Relaxed crystal structures

NaAl(AsO4)F (C2/c), relaxed in r2SCAN:
{"group": "C2/c", "cell": {"a": 6.575, "b": 8.5, "c": 7.009, "beta": 115.5}, "sites": [["Na", "4e", 0, 0.3288, 0.25], ["Al", "4a", 0, 0, 0], ["As", "4e", 0, 0.6857, 0.25], ["O", "8f", 0.1025, 0.2028, 0.6115], ["O", "8f", 0.1994, 0.4361, 0.9157], ["F", "4e", 0, 0.066, 0.25]]}

CuAlCl4 (P-42c), relaxed in r2SCAN:
{"group": "P-42c", "cell": {"a": 5.432, "c": 10.016}, "sites": [["Cu", "2e", 0, 0, 0], ["Al", "2b", 0.5, 0, 0.25], ["Cl", "8n", 0.2329, 0.2711, 0.6278]]}

LiAlCl4 (P-42c), relaxed in r2SCAN:
{"group": "P-42c", "cell": {"a": 5.596, "c": 10.147}, "sites": [["Li", "2e", 0, 0, 0], ["Al", "2b", 0.5, 0, 0.25], ["Cl", "8n", 0.2242, 0.2781, 0.6288]]}
